Relaxed crystal structures

Zn3InPTe3 (R3m), relaxed in r2SCAN:
{"group": "R3m", "cell": {"a": 4.28, "c": 42.077}, "sites": [["In", "3a", 0, 0, 0], ["Te", "3a", 0, 0, 0.0688], ["Zn", "3a", 0, 0, 0.7575], ["Te", "3a", 0, 0, 0.8198], ["Zn", "3a", 0, 0, 0.5085], ["Te", "3a", 0, 0, 0.5708], ["Zn", "3a", 0, 0, 0.2602], ["P", "3a", 0, 0, 0.3162]]}

Zn2SnP2Te (I-4m2), relaxed in r2SCAN:
{"group": "I-4m2", "cell": {"a": 4.094, "c": 17.467}, "sites": [["Sn", "2a", 0, 0, 0], ["P", "4f", 0, 0.5, 0.0869], ["Zn", "4e", 0, 0, 0.3436], ["Te", "2d", 0, 0.5, 0.75]]}

ZnInPTe (R3m), relaxed in r2SCANh:
{"group": "R3m", "cell": {"a": 4.233, "c": 20.853}, "sites": [["In", "3a", 0, 0, 0], ["Te", "3a", 0, 0, 0.1368], ["Zn", "3a", 0, 0, 0.518], ["P", "3a", 0, 0, 0.6303]]}

Zn4In3AlP4Te4 (R3m), relaxed in r2SCAN:
{"group": "R3m", "cell": {"a": 8.387, "c": 20.737}, "sites": [["Al", "3a", 0, 0, 0.002], ["In", "9b", 0.4997, 0.5003, 0.0013], ["Te", "3a", 0, 0, 0.1341], ["Te", "9b", 0.5, 0.5, 0.1382], ["Zn", "3a", 0, 0, 0.5193], ["Zn", "9b", 0.4997, 0.5003, 0.5202], ["P", "3a", 0, 0, 0.6312], ["P", "9b", 0.4925, 0.5075, 0.6334]]}
